Relaxed crystal structures

Zr3Ti3N (Fd-3m), relaxed in r2SCAN:
{"group": "Fd-3m", "origin": 2, "cell": {"a": 12.529}, "sites": [["Zr", "48f", 0.4444, 0.125, 0.125], ["Ti", "16c", 0, 0, 0], ["Ti", "32e", 0.207, 0.207, 0.207], ["N", "16d", 0.5, 0.5, 0.5]]}

Mg3Zr3N (Fd-3m), relaxed in r2SCAN:
{"group": "Fd-3m", "origin": 2, "cell": {"a": 12.786}, "sites": [["Mg", "16c", 0, 0, 0], ["Mg", "32e", 0.2099, 0.2099, 0.2099], ["Zr", "48f", 0.4494, 0.125, 0.125], ["N", "16d", 0.5, 0.5, 0.5]]}

Zr4Co2N (Fd-3m), relaxed in PBEsol:
{"group": "Fd-3m", "origin": 2, "cell": {"a": 12.015}, "sites": [["Zr", "16c", 0, 0, 0], ["Zr", "48f", 0.4398, 0.125, 0.125], ["Co", "32e", 0.2135, 0.2135, 0.2135], ["N", "16d", 0.5, 0.5, 0.5]]}

Zr4Os2N (Fd-3m), relaxed in r2SCAN:
{"group": "Fd-3m", "origin": 2, "cell": {"a": 12.39}, "sites": [["Zr", "16c", 0, 0, 0], ["Zr", "48f", 0.4399, 0.125, 0.125], ["Os", "32e", 0.2113, 0.2113, 0.2113], ["N", "16d", 0.5, 0.5, 0.5]]}

Zr4Re2N (Fd-3m), relaxed in r2SCAN:
{"group": "Fd-3m", "origin": 2, "cell": {"a": 12.42}, "sites": [["Zr", "16c", 0, 0, 0], ["Zr", "48f", 0.4396, 0.125, 0.125], ["Re", "32e", 0.2078, 0.2078, 0.2078], ["N", "16d", 0.5, 0.5, 0.5]]}

Nb4Re2N (Fd-3m), relaxed in r2SCAN:
{"group": "Fd-3m", "origin": 2, "cell": {"a": 11.966}, "sites": [["Nb", "16c", 0, 0, 0], ["Nb", "48f", 0.4381, 0.125, 0.125], ["Re", "32e", 0.2118, 0.2118, 0.2118], ["N", "16d", 0.5, 0.5, 0.5]]}

Zr3W3N (Fd-3m), relaxed in r2SCAN:
{"group": "Fd-3m", "origin": 2, "cell": {"a": 12.382}, "sites": [["Zr", "48f", 0.4388, 0.125, 0.125], ["W", "16c", 0, 0, 0], ["W", "32e", 0.2059, 0.2059, 0.2059], ["N", "16d", 0.5, 0.5, 0.5]]}
